Relaxed crystal structures

MgMnTe2 (P-3m1), relaxed in r2SCAN+rVV10:
{"group": "P-3m1", "cell": {"a": 4.164, "c": 6.739}, "sites": [["Mn", "1a", 0, 0, 0], ["Mg", "1b", 0, 0, 0.5], ["Te", "2d", "1/3", "2/3", 0.2446]]}

MnTeO3 (R3c), relaxed in r2SCAN+rVV10:
{"group": "R3c", "cell": {"a": 5.424, "c": 16.199}, "sites": [["Mn", "6a", 0, 0, 0], ["Te", "6a", 0, 0, 0.2832], ["O", "18b", 0.3135, -0.0073, 0.2304]]}

Be3MnTe4 (I-42m), relaxed in r2SCAN+rVV10:
{"group": "I-42m", "cell": {"a": 5.818, "c": 11.563}, "sites": [["Mn", "2a", 0, 0, 0], ["Be", "2b", 0, 0, 0.5], ["Be", "4d", 0, 0.5, 0.25], ["Te", "8i", 0.2677, 0.2677, 0.1319]]}

Be3MnTe4 (I-42m), relaxed in HSE06:
{"group": "I-42m", "cell": {"a": 5.85, "c": 11.546}, "sites": [["Mn", "2a", 0, 0, 0], ["Be", "2b", 0, 0, 0.5], ["Be", "4d", 0, 0.5, 0.25], ["Te", "8i", 0.2694, 0.2694, 0.1328]]}

Zn2BeMnTe4 (I-42m), relaxed in r2SCAN+rVV10:
{"group": "I-42m", "cell": {"a": 6.063, "c": 11.877}, "sites": [["Mn", "2a", 0, 0, 0], ["Be", "2b", 0, 0, 0.5], ["Zn", "4d", 0, 0.5, 0.25], ["Te", "8i", 0.2685, 0.2685, 0.1214]]}

MgZn2MnTe4 (I-42m), relaxed in r2SCAN+rVV10:
{"group": "I-42m", "cell": {"a": 6.202, "c": 12.555}, "sites": [["Mn", "2a", 0, 0, 0], ["Mg", "2b", 0, 0, 0.5], ["Zn", "4d", 0, 0.5, 0.25], ["Te", "8i", 0.2461, 0.2461, 0.1311]]}

MgBe2MnTe4 (I-42m), relaxed in r2SCAN+rVV10:
{"group": "I-42m", "cell": {"a": 5.901, "c": 12.436}, "sites": [["Mn", "2a", 0, 0, 0], ["Mg", "2b", 0, 0, 0.5], ["Be", "4d", 0, 0.5, 0.25], ["Te", "8i", 0.2462, 0.2462, 0.1413]]}

MnAl2Te4 (I-42m), relaxed in r2SCAN+rVV10:
{"group": "I-42m", "cell": {"a": 5.929, "c": 12.43}, "sites": [["Mn", "2a", 0, 0, 0], ["Al", "4d", 0, 0.5, 0.25], ["Te", "8i", 0.2695, 0.2695, 0.1216]]}

MnGaAlTe4 (I-4), relaxed in r2SCAN:
{"group": "I-4", "cell": {"a": 5.958, "c": 12.537}, "sites": [["Mn", "2a", 0, 0, 0], ["Al", "2c", 0, 0.5, 0.25], ["Ga", "2d", 0, 0.5, 0.75], ["Te", "8g", 0.2676, 0.2683, 0.1224]]}

MnAl2Te4 (I-4), relaxed in r2SCAN+rVV10:
{"group": "I-4", "cell": {"a": 6.115, "c": 11.784}, "sites": [["Mn", "2a", 0, 0, 0], ["Al", "2b", 0, 0, 0.5], ["Al", "2c", 0, 0.5, 0.25], ["Te", "8g", 0.2677, 0.2474, 0.1342]]}
